Relaxed point defects in In3GaN4 (I-42m)

Each is one defect in a periodic cell, named by the atoms that it adds and removes. Nearby atoms may have rearranged, and its site needn't be the most stable one. Unless it was free, the lattice is the bulk crystal's, which may come from another functional.

One N vacancy (Ga8In24N31, charge +3), relaxed in r2SCAN:
63
Lattice="-9.7522 0 0 0 -9.7522 0 -4.8761 -4.8761 9.711" pbc="T T T"
In -4.873 -4.874 0
Ga -2.439 -2.437 0
N -1.318 -8.468 1.125
N -6.171 -8.421 1.127
N -8.421 -6.168 1.125
N -3.56 -6.179 1.133
N -6.18 -3.56 1.132
N -1.307 -3.562 1.147
N -8.469 -1.318 1.127
N -3.562 -1.305 1.148
In -7.123 -9.918 2.228
In -9.916 -7.12 2.23
In -2.456 -9.749 2.43
In -4.846 -7.307 2.416
In -2.458 -4.856 2.413
In -7.306 -4.849 2.417
In -9.749 -2.459 2.43
In -4.856 -2.458 2.412
N -10.886 -10.889 3.704
N -6.025 -10.885 3.729
N -3.751 -8.623 3.712
N -10.883 -6.026 3.73
N -5.965 -5.968 3.673
N -8.619 -3.753 3.713
N -3.738 -3.74 3.713
Ga -4.867 -9.748 4.849
Ga -9.747 -4.868 4.849
In -2.462 -7.324 4.857
Ga -4.849 -4.847 4.868
In -7.321 -2.466 4.857
In -2.467 -2.469 4.878
In -7.094 -7.096 5.031
Ga -10.008 -10.01 5.115
N -8.61 -10.901 6.012
N -3.751 -10.881 5.989
N -10.896 -8.614 6.012
N -6.013 -8.63 5.99
N -8.628 -6.019 5.989
N -3.743 -6.01 5.992
N -10.876 -3.753 5.99
N -6.006 -3.746 5.995
In -9.77 -12.232 7.321
In -4.878 -12.191 7.285
In -12.229 -9.773 7.319
In -7.321 -9.742 7.305
In -9.743 -7.321 7.306
In -4.856 -7.298 7.306
In -12.19 -4.879 7.283
In -7.297 -4.856 7.307
N -13.322 -13.326 8.565
N -8.437 -13.326 8.575
N -11.052 -11.058 8.571
N -6.175 -11.051 8.566
N -13.322 -8.443 8.573
N -8.445 -8.446 8.578
N -11.052 -6.177 8.566
N -6.184 -6.188 8.568
Ga -12.196 -12.194 9.681
Ga -7.325 -12.166 9.688
In -4.897 -9.717 9.688
Ga -12.172 -7.325 9.688
In -9.718 -4.895 9.686
In -4.877 -4.878 9.684

One N vacancy (Ga8In24N31, charge +1), loosely relaxed in r2SCAN:
63
Lattice="-9.7522 0 0 0 -9.7522 0 -4.8761 -4.8761 9.711" pbc="T T T"
Ga -2.411 -7.312 0.004
In -4.869 -4.869 0.007
In -0.006 -4.876 0.004
Ga -7.31 -2.409 0.007
Ga -2.436 -2.435 0.002
In -4.878 -0.009 0.017
N -6.177 -8.433 1.133
N -8.432 -6.173 1.125
N -3.554 -6.184 1.127
N -6.183 -3.555 1.129
N -1.301 -3.563 1.142
N -3.561 -1.305 1.147
N -1.267 -8.439 1.167
N -8.437 -1.261 1.171
In -2.442 -9.738 2.417
In -4.857 -7.307 2.412
In -7.307 -4.862 2.411
In -2.414 -4.892 2.416
In -9.737 -2.445 2.415
In -4.893 -2.417 2.422
In -7.354 -9.654 2.457
In -9.657 -7.349 2.45
N -10.895 -10.898 3.705
N -6.047 -10.844 3.702
N -3.741 -8.62 3.711
N -10.842 -6.046 3.702
N -5.994 -5.997 3.688
N -3.749 -3.754 3.689
N -8.616 -3.744 3.709
Ga -4.881 -9.745 4.845
In -7.305 -7.306 4.795
In -2.443 -7.309 4.837
Ga -9.745 -4.88 4.842
Ga -4.875 -4.875 4.85
In -7.31 -2.444 4.84
In -2.47 -2.471 4.86
Ga -9.935 -9.938 5.036
N -8.619 -10.902 6.011
N -3.748 -10.877 5.988
N -10.892 -8.611 6.008
N -6.035 -8.61 5.965
N -8.614 -6.04 5.964
N -3.739 -6.009 5.981
N -10.875 -3.751 5.987
N -6.007 -3.742 5.984
In -9.752 -12.234 7.322
In -4.878 -12.194 7.28
In -12.223 -9.752 7.317
In -7.309 -9.74 7.293
In -9.74 -7.307 7.299
In -4.887 -7.304 7.268
In -12.192 -4.879 7.279
In -7.304 -4.892 7.266
N -8.426 -13.351 8.583
N -13.314 -13.32 8.56
N -11.046 -11.051 8.563
N -6.176 -11.055 8.558
N -13.332 -8.416 8.578
N -8.443 -8.445 8.573
N -11.052 -6.174 8.565
N -6.179 -6.181 8.569
Ga -12.186 -12.184 9.697
In -4.873 -4.871 9.697

One N vacancy (Ga8In24N31, charge +2, atomic moments summing to 0.6 μB), relaxed in r2SCAN:
63
Lattice="-9.7522 0 0 0 -9.7522 0 -4.8761 -4.8761 9.711" pbc="T T T"
In -4.869 -4.87 0.003
Ga -2.437 -2.437 0.003
In -4.864 -0.016 0
N -1.288 -8.45 1.149
N -6.168 -8.419 1.124
N -8.42 -6.163 1.12
N -3.555 -6.179 1.128
N -6.18 -3.555 1.128
N -1.304 -3.562 1.147
N -3.561 -1.305 1.149
N -8.448 -1.284 1.153
In -7.257 -9.752 2.361
In -2.447 -9.743 2.424
In -4.847 -7.304 2.413
In -9.758 -7.25 2.355
In -7.302 -4.851 2.413
In -2.433 -4.877 2.415
In -9.74 -2.45 2.422
In -4.879 -2.432 2.416
N -10.893 -10.897 3.707
N -6.038 -10.861 3.715
N -3.745 -8.621 3.711
N -10.86 -6.038 3.716
N -5.98 -5.984 3.678
N -8.617 -3.749 3.711
N -3.748 -3.749 3.7
Ga -4.874 -9.747 4.847
In -2.453 -7.316 4.847
Ga -9.746 -4.874 4.847
In -7.314 -2.456 4.848
In -7.22 -7.222 4.883
Ga -4.866 -4.866 4.859
In -2.472 -2.473 4.869
Ga -9.976 -9.979 5.08
N -8.613 -10.904 6.014
N -3.749 -10.879 5.989
N -10.896 -8.613 6.011
N -6.026 -8.622 5.975
N -8.62 -6.032 5.973
N -3.742 -6.011 5.987
N -10.875 -3.752 5.989
N -6.007 -3.745 5.99
In -9.759 -12.235 7.323
In -4.878 -12.194 7.282
In -12.229 -9.76 7.319
In -7.315 -9.741 7.299
In -9.742 -7.314 7.302
In -4.879 -7.3 7.282
In -12.193 -4.879 7.281
In -7.3 -4.881 7.282
N -13.316 -13.321 8.563
N -8.43 -13.344 8.58
N -11.046 -11.05 8.564
N -6.176 -11.055 8.562
N -13.332 -8.428 8.577
N -8.443 -8.445 8.575
N -11.053 -6.176 8.564
N -6.181 -6.185 8.571
Ga -12.186 -12.184 9.685
Ga -7.305 -12.18 9.703
In -4.893 -9.737 9.703
Ga -12.18 -7.302 9.705
In -4.873 -4.874 9.69

One Ga vacancy (Ga7In24N32, charge -3), relaxed in r2SCAN:
63
Lattice="-9.7522 0 0 0 -9.7522 0 -4.8761 -4.8761 9.711" pbc="T T T"
In -9.752 -9.751 0.034
In -4.873 0.001 -0.001
N -6.164 -8.441 1.107
N -1.319 -8.432 1.143
N -8.444 -6.169 1.111
N -3.577 -6.175 1.134
N -6.177 -3.574 1.134
N -1.309 -3.587 1.107
N -8.434 -1.315 1.147
N -3.581 -1.307 1.111
In -7.322 -9.73 2.446
In -9.732 -7.329 2.45
In -4.895 -7.311 2.421
In -7.311 -4.897 2.42
In -2.439 -4.857 2.421
In -9.772 -2.427 2.446
In -4.855 -2.439 2.42
In -2.421 -9.771 2.45
N -11.009 -11.015 3.609
N -8.488 -8.494 3.608
N -5.988 -10.894 3.698
N -3.757 -8.607 3.699
N -10.894 -5.993 3.699
N -5.991 -5.993 3.714
N -8.608 -3.762 3.697
N -3.756 -3.758 3.713
In -12.178 -12.178 4.849
Ga -4.877 -9.748 4.849
In -7.324 -7.324 4.846
Ga -9.753 -4.875 4.85
Ga -4.876 -4.873 4.85
In -7.327 -12.175 4.863
In -12.175 -7.327 4.869
N -3.766 -10.889 6.005
N -5.986 -8.609 6.007
N -8.611 -5.986 6.005
N -3.761 -5.987 5.991
N -10.891 -3.764 6.007
N -5.992 -3.757 5.989
N -8.502 -11 6.092
N -10.999 -8.504 6.093
In -9.735 -12.174 7.256
In -4.894 -12.191 7.283
In -7.328 -9.768 7.256
In -12.177 -9.73 7.257
In -9.773 -7.326 7.257
In -4.854 -7.309 7.285
In -12.192 -4.894 7.286
In -7.31 -4.855 7.283
N -13.332 -13.331 8.571
N -8.445 -13.337 8.589
N -11.067 -11.066 8.56
N -6.167 -11.059 8.589
N -13.339 -8.445 8.595
N -8.437 -8.436 8.56
N -11.057 -6.164 8.595
N -6.172 -6.171 8.571
Ga -12.192 -12.189 9.705
Ga -7.318 -12.187 9.706
In -4.876 -9.754 9.709
In -9.753 -9.75 9.679
Ga -12.191 -7.311 9.708
Ga -7.314 -7.312 9.705

One Ga vacancy (Ga7In24N32, charge -2, atomic moments summing to 0.7 μB), relaxed in r2SCAN:
63
Lattice="-9.7522 0 0 0 -9.7522 0 -4.8761 -4.8761 9.711" pbc="T T T"
In -9.754 -9.749 0.024
N -6.162 -8.439 1.115
N -1.318 -8.431 1.139
N -8.44 -6.168 1.12
N -3.575 -6.176 1.14
N -6.175 -3.575 1.139
N -1.309 -3.587 1.118
N -8.435 -1.313 1.142
N -3.58 -1.309 1.123
In -7.29 -9.761 2.417
In -2.455 -9.735 2.424
In -9.765 -7.294 2.423
In -4.89 -7.306 2.426
In -7.304 -4.893 2.425
In -2.444 -4.861 2.426
In -9.738 -2.458 2.419
In -4.858 -2.445 2.425
N -11.052 -11.056 3.54
N -8.442 -8.446 3.536
N -5.991 -10.9 3.701
N -3.762 -8.607 3.706
N -10.895 -5.989 3.706
N -5.995 -5.999 3.721
N -8.602 -3.761 3.701
N -3.75 -3.754 3.722
In -12.19 -12.189 4.883
In -7.324 -12.178 4.88
Ga -4.88 -9.753 4.852
In -12.18 -7.323 4.877
In -7.313 -7.313 4.881
Ga -9.75 -4.871 4.852
Ga -4.875 -4.876 4.869
N -3.763 -10.888 6.006
N -5.991 -8.616 6.008
N -8.616 -5.989 6.006
N -3.76 -5.991 6.003
N -10.887 -3.76 6.008
N -5.992 -3.759 6.001
N -8.525 -10.978 6.068
N -10.982 -8.523 6.071
In -9.73 -12.167 7.26
In -4.892 -12.19 7.291
In -7.337 -9.773 7.26
In -12.173 -9.728 7.261
In -9.775 -7.333 7.26
In -4.862 -7.313 7.292
In -12.19 -4.889 7.292
In -7.314 -4.861 7.29
N -13.33 -13.328 8.578
N -8.445 -13.334 8.59
N -11.065 -11.064 8.566
N -6.17 -11.057 8.59
N -13.335 -8.444 8.597
N -8.438 -8.437 8.568
N -11.057 -6.167 8.595
N -6.174 -6.174 8.578
Ga -12.19 -12.188 9.705
Ga -7.321 -12.183 9.703
In -9.751 -9.752 9.684
In -4.875 -9.754 9.7
Ga -12.187 -7.314 9.707
Ga -7.314 -7.313 9.707
In -9.748 -4.876 9.701

One In vacancy (Ga8In23N32, charge -3), relaxed in r2SCAN:
63
Lattice="-9.7522 0 0 0 -9.7522 0 -4.8761 -4.8761 9.711" pbc="T T T"
Ga -2.441 -7.311 0.025
In -4.874 -4.876 0.001
In 0 -4.877 -0.001
Ga -7.311 -2.442 0.021
N -6.166 -8.423 1.136
N -8.421 -6.166 1.137
N -3.599 -6.152 1.147
N -6.153 -3.6 1.146
N -1.328 -3.586 1.139
N -3.586 -1.328 1.141
N -1.411 -8.341 1.202
N -8.335 -1.417 1.206
In -7.361 -9.757 2.355
In -2.388 -9.745 2.356
In -9.758 -7.363 2.353
In -4.858 -7.322 2.436
In -7.32 -4.86 2.436
In -2.429 -4.895 2.436
In -9.746 -2.391 2.358
In -4.893 -2.432 2.437
N -10.894 -10.896 3.713
N -6.015 -10.868 3.712
N -8.607 -8.609 3.71
N -3.737 -8.641 3.713
N -10.862 -6.016 3.713
N -6.006 -6.009 3.72
N -8.635 -3.738 3.711
N -3.743 -3.746 3.72
Ga -9.751 -9.75 4.83
In -2.432 -7.319 4.833
In -7.317 -2.436 4.836
In -12.193 -12.196 4.876
Ga -4.876 -9.753 4.85
In -7.308 -7.311 4.877
Ga -9.75 -4.877 4.85
Ga -4.877 -4.876 4.87
N -8.621 -10.881 5.982
N -3.763 -10.889 5.991
N -10.879 -8.623 5.984
N -5.985 -8.619 5.992
N -8.614 -5.988 5.992
N -3.735 -6.018 5.993
N -10.884 -3.766 5.991
N -6.015 -3.737 5.996
In -9.766 -12.198 7.267
In -12.195 -9.771 7.267
In -7.305 -9.736 7.269
In -9.732 -7.308 7.269
In -4.883 -7.267 7.349
In -12.235 -4.869 7.346
In -4.865 -12.241 7.351
In -7.262 -4.886 7.353
N -13.215 -13.223 8.505
N -6.279 -6.287 8.51
N -8.462 -13.305 8.565
N -11.019 -11.024 8.555
N -6.199 -11.043 8.564
N -13.302 -8.468 8.563
N -8.478 -8.483 8.558
N -11.037 -6.202 8.562
Ga -12.184 -12.183 9.672
Ga -7.319 -7.318 9.676
In -9.752 -4.877 9.71

One In vacancy (Ga8In23N32, charge -2, atomic moments summing to 0.7 μB), loosely relaxed in r2SCAN:
63
Lattice="-9.7522 0 0 0 -9.7522 0 -4.8761 -4.8761 9.711" pbc="T T T"
Ga -7.307 -2.447 0.022
N -6.167 -8.426 1.131
N -8.426 -6.167 1.133
N -6.14 -3.611 1.142
N -1.325 -3.584 1.133
N -3.585 -1.326 1.136
N -3.576 -6.175 1.152
N -8.322 -1.43 1.217
N -1.496 -8.26 1.274
In -7.345 -9.765 2.356
In -2.432 -9.797 2.406
In -9.707 -7.322 2.402
In -4.872 -7.321 2.433
In -7.314 -4.857 2.434
In -2.43 -4.88 2.435
In -9.739 -2.406 2.359
In -4.897 -2.438 2.435
N -10.885 -10.903 3.71
N -6.004 -10.865 3.714
N -8.601 -8.619 3.706
N -3.728 -8.629 3.705
N -10.873 -6.025 3.705
N -6.004 -6.01 3.716
N -8.637 -3.748 3.714
N -3.742 -3.749 3.716
Ga -9.751 -9.751 4.834
In -7.317 -2.435 4.828
Ga -4.869 -9.754 4.853
In -12.189 -7.314 4.859
In -7.298 -7.314 4.876
Ga -9.749 -4.884 4.853
Ga -4.876 -4.878 4.867
In -12.19 -2.455 4.877
N -8.62 -10.883 5.977
N -3.75 -10.886 5.984
N -10.877 -8.625 5.984
N -5.97 -8.608 5.996
N -8.616 -6.002 5.986
N -3.74 -6.013 6.002
N -10.893 -3.782 5.994
N -6.014 -3.737 5.986
In -9.77 -12.2 7.253
In -4.863 -12.234 7.322
In -12.19 -9.769 7.273
In -7.303 -9.733 7.255
In -9.734 -7.314 7.274
In -7.27 -4.887 7.323
In -4.879 -7.259 7.363
In -12.243 -4.873 7.361
N -8.462 -13.314 8.549
N -13.233 -13.214 8.513
N -6.285 -6.264 8.519
N -11.015 -11.034 8.556
N -6.19 -11.044 8.55
N -13.302 -8.467 8.566
N -8.465 -8.485 8.559
N -11.038 -6.203 8.566
Ga -12.182 -12.183 9.673
Ga -7.357 -12.149 9.661
In -9.742 -9.759 9.704
In -4.877 -9.749 9.704
Ga -7.318 -7.318 9.678
In -9.756 -4.877 9.704

One interstitial N atom (Ga8In24N33, charge +1, atomic moments summing to 1.5 μB), loosely relaxed in r2SCAN:
65
Lattice="-9.7522 0 0 0 -9.7522 0 -4.8761 -4.8761 9.711" pbc="T T T"
In -0.034 -9.751 0.007
N -6.213 -8.449 1.135
N -1.339 -8.438 1.13
N -3.631 -6.21 1.127
N -6.218 -3.573 1.134
N -8.441 -1.281 1.126
N -3.706 -1.213 1.108
N -8.406 -6.247 1.167
N -1.975 -3.457 1.204
N -0.726 -3.797 1.319
In -2.48 -9.754 2.396
In -7.315 -9.724 2.434
In -4.93 -7.353 2.43
In -9.787 -7.312 2.425
In -7.324 -4.887 2.438
In -4.92 -2.423 2.413
In -2.654 -5.038 2.598
In -9.543 -2.317 2.61
N -10.921 -10.884 3.696
N -6.036 -10.881 3.72
N -8.652 -8.62 3.704
N -3.772 -8.638 3.706
N -10.918 -6.025 3.735
N -6.031 -6.03 3.72
N -8.558 -3.762 3.795
N -3.84 -3.726 3.756
Ga -9.778 -9.741 4.843
In -2.476 -2.439 4.84
In -7.282 -12.175 4.917
Ga -4.906 -9.752 4.856
In -7.351 -7.319 4.857
In -2.492 -7.348 4.87
Ga -9.777 -4.87 4.857
Ga -4.945 -4.892 4.883
N -8.648 -10.871 5.983
N -3.776 -10.89 5.99
N -10.921 -8.636 5.961
N -6.039 -8.622 5.994
N -8.657 -6.011 5.987
N -3.792 -6.023 5.993
N -6.03 -3.762 6.032
N -10.921 -3.741 5.976
In -12.186 -9.773 7.242
In -9.842 -7.298 7.223
In -9.784 -12.181 7.253
In -4.893 -12.211 7.271
In -7.352 -9.733 7.279
In -4.919 -7.327 7.29
In -12.242 -4.871 7.254
In -7.368 -4.865 7.269
N -8.481 -13.302 8.548
N -13.312 -8.449 8.53
N -8.554 -8.434 8.504
N -11.11 -6.174 8.539
N -13.353 -13.331 8.571
N -11.087 -11.07 8.559
N -6.216 -11.057 8.556
N -6.229 -6.179 8.569
Ga -7.589 -7.133 9.547
In -14.44 -9.947 9.551
In -9.844 -14.572 9.652
Ga -12.192 -12.223 9.702
Ga -7.35 -12.192 9.702
In -9.795 -9.754 9.701
Ga -12.208 -7.313 9.697

One interstitial N atom (Ga8In24N33, charge +3), loosely relaxed in r2SCAN:
65
Lattice="-9.7522 0 0 0 -9.7522 0 -4.8761 -4.8761 9.711" pbc="T T T"
Ga -2.446 -7.324 0.02
Ga -7.322 -2.447 0.02
N -1.313 -8.468 1.136
N -3.578 -6.18 1.133
N -6.178 -3.58 1.136
N -8.466 -1.315 1.133
N -6.207 -8.439 1.162
N -8.436 -6.211 1.169
N -1.643 -3.258 1.212
N -3.259 -1.633 1.214
N -2.453 -2.445 1.925
In -7.336 -9.743 2.44
In -9.741 -7.341 2.445
In -4.902 -7.31 2.439
In -7.306 -4.906 2.444
In -2.349 -9.638 2.565
In -2.538 -5.008 2.558
In -5.011 -2.548 2.571
In -9.639 -2.356 2.556
N -6.03 -10.87 3.719
N -8.615 -8.624 3.737
N -3.774 -8.615 3.717
N -10.869 -6.034 3.718
N -6.021 -6.029 3.737
N -8.611 -3.775 3.716
N -10.849 -10.856 3.784
N -3.79 -3.798 3.787
In -2.445 -2.448 4.85
In -7.325 -12.197 4.871
Ga -4.883 -9.761 4.862
Ga -9.727 -9.732 4.9
In -7.32 -7.325 4.874
In -2.45 -7.321 4.871
Ga -9.762 -4.882 4.86
Ga -4.914 -4.919 4.904
N -8.624 -10.914 5.997
N -3.753 -10.892 5.99
N -10.918 -8.628 5.99
N -6.006 -8.639 5.993
N -8.636 -6.009 5.987
N -3.734 -6.025 5.998
N -10.89 -3.756 5.991
N -6.02 -3.73 5.992
In -7.298 -9.81 7.224
In -4.836 -7.351 7.228
In -9.811 -7.3 7.217
In -7.346 -4.838 7.221
In -9.778 -12.186 7.266
In -4.865 -12.217 7.262
In -12.183 -9.779 7.263
In -12.214 -4.868 7.265
N -8.515 -8.513 8.432
N -6.135 -6.135 8.434
N -13.33 -13.332 8.577
N -8.447 -13.335 8.589
N -11.065 -11.067 8.576
N -6.192 -11.068 8.589
N -13.33 -8.455 8.592
N -11.065 -6.199 8.585
Ga -7.329 -7.321 9.232
In -9.906 -14.495 9.578
In -14.489 -9.911 9.581
Ga -12.198 -12.199 9.693
In -9.761 -9.761 9.695
In -4.887 -4.885 9.695

One interstitial N atom (Ga8In24N33, charge -1), loosely relaxed in r2SCAN:
65
Lattice="-9.7522 0 0 0 -9.7522 0 -4.8761 -4.8761 9.711" pbc="T T T"
In -4.88 -4.881 0.015
Ga -2.434 -2.436 0.01
In -9.747 -9.746 0.065
N -6.119 -8.456 1.039
N -8.458 -6.129 1.047
N -1.36 -8.426 1.098
N -8.419 -1.351 1.104
N -3.556 -1.305 1.148
N -3.582 -6.179 1.16
N -6.18 -3.585 1.159
N -1.3 -3.554 1.153
In -7.254 -9.768 2.364
In -9.774 -7.265 2.368
In -4.918 -7.333 2.433
In -7.333 -4.925 2.434
In -2.434 -4.871 2.431
In -4.869 -2.439 2.428
In -2.401 -9.749 2.455
In -9.743 -2.396 2.459
N -9.169 -9.138 3.38
N -8.038 -8.06 3.392
N -6.005 -10.889 3.724
N -3.75 -8.623 3.723
N -10.882 -6.006 3.727
N -5.936 -5.942 3.715
N -8.619 -3.753 3.722
N -3.748 -3.752 3.704
N -11.034 -11.036 3.76
In -7.324 -12.185 4.854
Ga -9.905 -9.899 4.905
Ga -4.88 -9.751 4.866
In -12.182 -7.324 4.854
Ga -9.749 -4.88 4.868
Ga -4.848 -4.849 4.861
In -2.515 -2.515 4.922
In -7.171 -7.173 4.996
N -8.642 -10.91 6.021
N -3.778 -10.896 6.029
N -10.91 -8.642 6.03
N -3.729 -5.998 6.002
N -10.895 -3.779 6.029
N -5.998 -3.732 6.002
N -5.959 -8.624 6.062
N -8.625 -5.967 6.063
In -9.768 -12.212 7.299
In -4.901 -12.188 7.331
In -12.218 -9.768 7.306
In -7.334 -9.749 7.276
In -9.749 -7.334 7.282
In -4.842 -7.288 7.321
In -12.188 -4.899 7.331
In -7.287 -4.846 7.319
N -13.331 -13.331 8.587
N -8.436 -13.306 8.558
N -11.051 -11.053 8.564
N -6.213 -11.038 8.578
N -13.313 -8.446 8.566
N -8.446 -8.45 8.583
N -11.036 -6.212 8.578
N -6.17 -6.174 8.592
Ga -12.185 -12.184 9.706
Ga -7.349 -12.171 9.707
In -4.897 -9.712 9.688
Ga -12.173 -7.347 9.708
In -9.705 -4.895 9.679

One interstitial N atom (Ga8In24N33, charge -3), loosely relaxed in r2SCAN:
65
Lattice="-9.7522 0 0 0 -9.7522 0 -4.8761 -4.8761 9.711" pbc="T T T"
In -4.823 -4.835 0.043
Ga -2.554 -2.557 0.116
N -6.217 -8.435 1.144
N -1.228 -8.446 1.12
N -8.431 -6.22 1.143
N -1.058 -3.589 1.137
N -6.392 -3.539 1.141
N -8.439 -1.238 1.124
N -3.581 -1.057 1.114
N -3.527 -6.4 1.161
N -3.65 -3.651 1.213
In -7.292 -9.761 2.434
In -2.422 -9.688 2.418
In -9.755 -7.295 2.432
In -4.882 -7.338 2.437
In -7.336 -4.878 2.431
In -2.476 -4.84 2.391
In -4.832 -2.48 2.387
In -9.684 -2.421 2.429
N -10.874 -10.874 3.701
N -5.984 -10.91 3.713
N -8.613 -8.615 3.707
N -3.741 -8.618 3.748
N -10.904 -5.988 3.713
N -6.013 -6.013 3.731
N -8.609 -3.741 3.751
N -3.731 -3.756 3.951
Ga -4.852 -9.771 4.849
Ga -9.747 -9.746 4.835
Ga -9.764 -4.855 4.848
In -12.169 -12.173 4.874
In -7.319 -7.321 4.866
In -2.468 -7.288 4.852
Ga -4.888 -4.891 4.92
In -7.279 -2.471 4.857
N -8.618 -10.906 5.937
N -10.904 -8.618 5.94
N -3.731 -10.867 6.024
N -5.991 -8.638 5.951
N -3.774 -6.051 6.049
N -8.638 -5.998 5.953
N -10.86 -3.735 6.021
N -6.043 -3.781 6.056
In -7.3 -9.782 7.227
In -9.788 -7.298 7.228
In -9.732 -12.16 7.28
In -4.87 -12.202 7.267
In -12.156 -9.738 7.282
In -4.935 -7.35 7.312
In -12.203 -4.869 7.259
In -7.343 -4.943 7.314
N -8.439 -8.434 8.31
N -8.436 -13.316 8.51
N -13.312 -8.445 8.512
N -11.074 -6.166 8.548
N -13.317 -13.321 8.555
N -6.167 -11.073 8.552
N -11.037 -11.045 8.584
N -6.23 -6.24 8.617
In -9.779 -14.563 9.684
Ga -12.188 -12.19 9.707
Ga -7.29 -12.248 9.695
In -14.565 -9.777 9.69
Ga -12.245 -7.291 9.691
In -4.891 -4.901 9.681

One interstitial N atom (Ga8In24N33, charge +2, atomic moments summing to 0.7 μB), loosely relaxed in r2SCAN:
65
Lattice="-9.7522 0 0 0 -9.7522 0 -4.8761 -4.8761 9.711" pbc="T T T"
In -0.045 -9.739 -0.001
N -6.21 -8.455 1.131
N -1.339 -8.437 1.137
N -3.632 -6.206 1.126
N -6.224 -3.57 1.138
N -1.943 -3.517 1.116
N -8.463 -1.287 1.122
N -3.665 -1.243 1.12
N -8.412 -6.244 1.171
N -0.783 -3.816 1.312
In -7.315 -9.716 2.43
In -2.476 -9.739 2.409
In -4.939 -7.354 2.434
In -9.791 -7.318 2.432
In -7.323 -4.884 2.441
In -4.928 -2.426 2.413
In -2.706 -5.1 2.654
In -9.508 -2.246 2.662
N -10.929 -10.879 3.712
N -6.04 -10.881 3.711
N -8.649 -8.62 3.706
N -3.776 -8.634 3.709
N -10.922 -6.033 3.74
N -6.035 -6.024 3.72
N -8.594 -3.76 3.772
N -3.829 -3.72 3.751
In -7.286 -12.169 4.911
Ga -4.913 -9.751 4.856
Ga -9.767 -9.732 4.859
In -2.495 -7.357 4.884
In -7.353 -7.316 4.862
Ga -9.798 -4.871 4.866
Ga -4.947 -4.891 4.884
In -2.478 -2.44 4.86
N -8.645 -10.875 5.99
N -3.781 -10.886 5.99
N -10.913 -8.633 5.97
N -6.042 -8.622 5.995
N -8.662 -6.004 5.986
N -3.788 -6.016 5.993
N -6.036 -3.754 6.013
N -10.924 -3.74 5.988
In -12.176 -9.777 7.228
In -9.84 -7.292 7.229
In -9.784 -12.182 7.263
In -4.893 -12.221 7.258
In -7.345 -9.737 7.279
In -4.92 -7.322 7.275
In -12.239 -4.873 7.266
In -7.371 -4.848 7.254
N -13.316 -8.446 8.528
N -8.54 -8.434 8.517
N -13.356 -13.329 8.572
N -8.475 -13.303 8.556
N -11.089 -11.066 8.563
N -6.201 -11.051 8.566
N -11.103 -6.173 8.553
N -6.227 -6.165 8.55
In -14.366 -9.998 9.484
Ga -7.598 -7.087 9.487
In -9.825 -14.578 9.663
Ga -12.185 -12.232 9.697
Ga -7.343 -12.192 9.709
In -9.807 -9.75 9.707
Ga -12.205 -7.312 9.7

One interstitial N atom (Ga8In24N33, charge -2, atomic moments summing to 0.8 μB), loosely relaxed in r2SCAN:
65
Lattice="-9.7522 0 0 0 -9.7522 0 -4.8761 -4.8761 9.711" pbc="T T T"
In -4.878 -4.801 0.009
Ga -2.492 -2.573 0.07
N -6.182 -8.435 1.14
N -1.28 -8.444 1.131
N -3.541 -6.282 1.134
N -8.434 -6.239 1.147
N -1.038 -3.589 1.123
N -8.438 -1.227 1.123
N -3.579 -1.162 1.143
N -6.392 -3.55 1.153
N -3.636 -3.622 1.193
In -7.289 -9.742 2.43
In -2.427 -9.728 2.432
In -9.77 -7.307 2.434
In -4.867 -7.3 2.421
In -7.355 -4.895 2.44
In -2.434 -4.801 2.412
In -4.885 -2.505 2.432
In -9.672 -2.417 2.428
N -10.871 -10.888 3.705
N -6.002 -10.903 3.717
N -8.616 -8.616 3.708
N -3.744 -8.611 3.718
N -10.901 -5.989 3.716
N -6.01 -6.009 3.729
N -8.612 -3.745 3.752
N -3.742 -3.739 3.925
Ga -9.746 -9.753 4.838
Ga -4.857 -9.76 4.838
In -2.466 -7.291 4.847
In -12.168 -12.177 4.885
In -7.319 -7.317 4.861
Ga -9.764 -4.858 4.856
Ga -4.891 -4.889 4.918
In -7.291 -2.47 4.864
N -8.627 -10.917 5.949
N -10.901 -8.619 5.938
N -5.99 -8.63 5.948
N -3.737 -10.863 6.01
N -8.63 -5.996 5.964
N -3.766 -6.043 6.039
N -10.864 -3.741 6.029
N -6.04 -3.775 6.054
In -7.291 -9.792 7.212
In -9.776 -7.307 7.225
In -9.737 -12.172 7.297
In -4.861 -12.204 7.265
In -12.163 -9.737 7.267
In -4.924 -7.343 7.302
In -12.197 -4.88 7.273
In -7.342 -4.926 7.317
N -8.43 -8.459 8.322
N -6.162 -11.073 8.546
N -13.309 -8.442 8.509
N -13.317 -13.327 8.562
N -8.444 -13.324 8.553
N -11.052 -11.042 8.579
N -11.065 -6.186 8.554
N -6.219 -6.229 8.607
In -9.768 -14.611 9.7
Ga -12.181 -12.2 9.707
Ga -7.301 -12.206 9.698
In -14.549 -9.789 9.679
Ga -12.25 -7.293 9.696
In -4.903 -4.884 9.691
